Relaxed point defects in La3Ni2Cu3 (Cmcm)

Each is one defect in a periodic cell, named by the atoms that it adds and removes. Nearby atoms may have rearranged, and its site needn't be the most stable one. Unless it was free, the lattice is the bulk crystal's, which may come from another functional.

One interstitial B atom (BCu30La30Ni20), relaxed in r2SCAN with the lattice free:
81
Lattice="-0.0524 10.6442 0.0003 -10.0911 -5.2726 0.0003 -0.0006 0.0003 15.7784" pbc="T T T"
Cu -10.082 -4.36 0.831
Cu -8.109 0.915 0.844
Cu -4.072 0.899 0.844
Cu -6.132 6.238 0.879
Cu -2.016 6.203 0.934
La -10.09 -1.382 1.391
La -6.09 -1.391 1.418
La -8.128 3.949 1.396
La -4.077 3.9 1.443
La -2.091 9.265 1.402
Ni -8.081 -3.449 1.866
Ni -6.087 1.82 1.872
Ni -2.025 1.809 1.862
Ni -10.098 1.904 1.88
Ni -4.08 7.14 1.912
La -10.083 -4.228 3.949
Cu -8.071 -2.057 3.949
Cu -4.033 -2.068 3.949
La -4.043 1.047 3.949
La -8.102 1.079 3.949
Cu -6.084 3.233 3.949
Cu -2.013 3.218 3.949
Cu -10.118 3.3 3.949
La -6.104 6.379 3.949
La -2.032 6.381 3.949
Ni -8.081 -3.449 6.032
Ni -6.087 1.819 6.026
Ni -2.025 1.809 6.035
Ni -10.098 1.904 6.018
Ni -4.079 7.14 5.986
La -10.089 -1.382 6.507
La -6.09 -1.391 6.48
La -8.127 3.949 6.502
La -4.076 3.9 6.455
La -2.091 9.265 6.496
Cu -6.131 6.237 7.018
Cu -2.015 6.202 6.964
Cu -10.082 -4.36 7.067
Cu -8.109 0.915 7.054
Cu -4.072 0.899 7.054
Cu -2.074 4.437 8.714
Cu -6.107 4.47 8.735
Cu -8.05 -0.875 8.791
Cu -4.167 -0.883 8.786
Cu -0.062 9.785 8.763
La -4.013 6.765 9.108
La -2.059 1.442 9.291
La -6.113 1.458 9.291
La -0.048 6.766 9.259
La -8.059 -3.838 9.426
Ni -4.108 3.482 9.725
Ni -2.109 8.899 9.742
Ni -0.081 3.533 9.757
Ni -8.141 3.57 9.765
Ni -6.111 -1.929 10.058
B -6.472 -2.724 11.839
La -4.119 -0.903 11.838
La -8.4 -0.839 11.838
Cu -0.222 2.145 11.838
Cu -8.181 2.194 11.838
Cu -4.136 2.155 11.838
La -6.171 4.302 11.838
La -2.273 4.405 11.838
Cu -4.822 6.902 11.837
Cu -2.288 7.451 11.838
La -0.181 9.578 11.838
Ni -6.112 -1.927 13.62
Ni -0.082 3.533 13.919
Ni -8.142 3.569 13.912
Ni -2.11 8.899 13.934
Ni -4.109 3.482 13.951
La -8.06 -3.837 14.25
La -2.06 1.442 14.385
La -6.114 1.458 14.385
La -0.049 6.766 14.417
La -4.015 6.765 14.568
Cu -8.052 -0.875 14.886
Cu -4.168 -0.883 14.89
Cu -6.108 4.47 14.941
Cu -0.062 9.785 14.914
Cu -2.075 4.437 14.962
